Relaxed structures: Fe2PdAl2B2

Films of Fe2PdAl2B2 with (100) faces were cut to different thicknesses. Each has the bulk's composition, and bare surfaces. Indices refer to the conventional cell of the ordered crystal (Cmmm). The in-plane lattice was held at the bulk's, and all atoms relaxed.

Fe2PdAl2B2 (Cmmm), spin-polarized, relaxed in r2SCAN:
{"group": "Cmmm", "cell": {"a": 2.905, "b": 17.606, "c": 2.887}, "sites": [["Al", "4j", 0, 0.4064, 0.5], ["B", "4j", 0, 0.2775, 0.5], ["Fe", "4i", 0, 0.1867, 0], ["Pd", "2a", 0, 0, 0]]}

The (100) surface of Fe2PdAl2B2 (Cmmm), 4.3 Å film, spin-polarized, relaxed in r2SCAN:
21
Lattice="17.5735 0 0 0 2.8896 0 0 0 15.8785" pbc="T T F"
Pd 8.787 0 6.449
Al 1.714 1.445 6.528
B 4.006 1.445 6.508
B 13.567 1.445 6.508
Al 15.86 1.445 6.528
Fe 5.513 0 6.594
Fe 12.06 0 6.594
Pd 0 0 7.939
Fe 3.291 0 7.939
Fe 14.282 0 7.939
B 5.012 1.445 7.939
Al 7.315 1.445 7.939
Al 10.259 1.445 7.939
B 12.562 1.445 7.939
Fe 5.513 0 9.284
Fe 12.06 0 9.284
Pd 8.787 0 9.429
Al 1.714 1.445 9.351
B 4.006 1.445 9.37
B 13.567 1.445 9.37
Al 15.86 1.445 9.351

The (100) surface of Fe2PdAl2B2 (Cmmm), 4.3 Å film, spin-polarized, relaxed in PBEsol:
21
Lattice="17.9026 0 0 0 2.8121 0 0 0 15.8785" pbc="T T F"
Pd 8.951 0 6.381
B 4.341 1.406 6.507
B 13.562 1.406 6.507
Fe 5.786 0 6.585
Fe 12.116 0 6.585
Al 1.896 1.406 6.607
Al 16.006 1.406 6.607
Pd 0 0 7.939
Fe 3.65 0 7.939
Fe 14.252 0 7.939
B 5.32 1.406 7.939
Al 7.534 1.406 7.939
Al 10.369 1.406 7.939
B 12.583 1.406 7.939
Fe 5.786 0 9.294
Fe 12.116 0 9.294
Al 1.896 1.406 9.272
Al 16.006 1.406 9.272
B 4.341 1.406 9.371
B 13.562 1.406 9.371
Pd 8.951 0 9.497

The (100) surface of Fe2PdAl2B2 (Cmmm), 5.8 Å film, spin-polarized, relaxed in r2SCAN:
28
Lattice="17.5735 0 0 0 2.8896 0 0 0 17.3178" pbc="T T F"
Al 1.881 1.445 6.35
Al 15.693 1.445 6.35
B 4.103 1.445 6.462
B 13.471 1.445 6.462
Fe 5.616 0 6.682
Fe 11.958 0 6.682
Pd 8.787 0 6.77
Pd 0 0 7.298
Fe 3.33 0 7.87
Fe 14.243 0 7.87
B 4.969 1.445 7.963
B 12.605 1.445 7.963
Al 7.272 1.445 8.132
Al 10.302 1.445 8.132
Al 1.515 1.445 9.185
Al 16.059 1.445 9.185
Fe 5.456 0 9.448
Fe 12.117 0 9.448
B 3.818 1.445 9.355
B 13.755 1.445 9.355
Pd 8.787 0 10.019
Pd 0 0 10.548
Fe 3.171 0 10.636
Fe 14.402 0 10.636
B 4.684 1.445 10.856
B 12.889 1.445 10.856
Al 6.906 1.445 10.968
Al 10.668 1.445 10.968

The (100) surface of Fe2PdAl2B2 (Cmmm), 5.8 Å film, spin-polarized, relaxed in PBEsol:
28
Lattice="17.9026 0 0 0 2.8121 0 0 0 17.3178" pbc="T T F"
Al 2.049 1.406 6.246
Al 15.854 1.406 6.246
B 4.627 1.406 6.501
B 13.276 1.406 6.501
Fe 5.983 0 6.944
Fe 11.919 0 6.944
Pd 0 0 7.011
Pd 8.951 0 6.971
Fe 3.583 0 7.646
Fe 14.319 0 7.646
B 5.193 1.406 8.138
B 12.709 1.406 8.138
Al 7.478 1.406 8.415
Al 10.425 1.406 8.415
Al 1.474 1.406 8.902
Al 16.429 1.406 8.902
B 3.758 1.406 9.18
B 14.145 1.406 9.18
Fe 5.368 0 9.672
Fe 12.535 0 9.672
Pd 0 0 10.346
Pd 8.951 0 10.306
Fe 2.968 0 10.374
Fe 14.935 0 10.374
B 4.324 1.406 10.816
B 13.578 1.406 10.816
Al 6.902 1.406 11.072
Al 11 1.406 11.072

The (100) surface of Fe2PdAl2B2 (Cmmm), 7.2 Å film, spin-polarized, relaxed in r2SCAN:
35
Lattice="17.5735 0 0 0 2.8896 0 0 0 18.757" pbc="T T F"
Pd 8.787 0 6.436
Fe 5.477 0 6.543
Fe 12.096 0 6.543
B 3.968 1.445 6.504
B 13.606 1.445 6.504
Al 1.785 1.445 6.553
Al 15.788 1.445 6.553
Pd 0 0 7.649
Al 7.234 1.445 7.803
Al 10.339 1.445 7.803
B 4.995 1.445 7.907
B 12.579 1.445 7.907
Fe 3.341 0 8.011
Fe 14.232 0 8.011
Fe 5.601 0 9.379
Pd 8.787 0 9.379
Fe 11.972 0 9.379
Al 1.589 1.445 9.379
B 4.01 1.445 9.379
B 13.564 1.445 9.379
Al 15.984 1.445 9.379
Fe 3.341 0 10.746
Fe 14.232 0 10.746
B 4.995 1.445 10.85
B 12.579 1.445 10.85
Al 7.234 1.445 10.954
Al 10.339 1.445 10.954
Pd 0 0 11.108
Fe 5.477 0 12.214
Fe 12.096 0 12.214
Al 1.785 1.445 12.204
Al 15.788 1.445 12.204
Pd 8.787 0 12.321
B 3.968 1.445 12.253
B 13.606 1.445 12.253

The (100) surface of Fe2PdAl2B2 (Cmmm), 7.2 Å film, spin-polarized, relaxed in PBEsol:
35
Lattice="17.9026 0 0 0 2.8121 0 0 0 18.757" pbc="T T F"
Pd 8.951 0 6.45
B 4.105 1.406 6.52
B 13.798 1.406 6.52
Fe 5.568 0 6.607
Fe 12.335 0 6.607
Al 1.841 1.406 6.583
Al 16.062 1.406 6.583
Pd 0 0 7.71
Al 7.36 1.406 7.787
Al 10.543 1.406 7.787
B 5.105 1.406 7.942
B 12.797 1.406 7.942
Fe 3.445 0 8.016
Fe 14.458 0 8.016
Fe 5.709 0 9.379
Pd 8.951 0 9.379
Fe 12.193 0 9.379
Al 1.664 1.406 9.379
B 4.085 1.406 9.379
B 13.817 1.406 9.379
Al 16.239 1.406 9.379
Fe 3.445 0 10.741
Fe 14.458 0 10.741
B 5.105 1.406 10.815
B 12.797 1.406 10.815
Pd 0 0 11.047
Al 7.36 1.406 10.97
Al 10.543 1.406 10.97
Fe 5.568 0 12.15
Fe 12.335 0 12.15
Al 1.841 1.406 12.174
B 4.105 1.406 12.237
B 13.798 1.406 12.237
Al 16.062 1.406 12.174
Pd 8.951 0 12.307
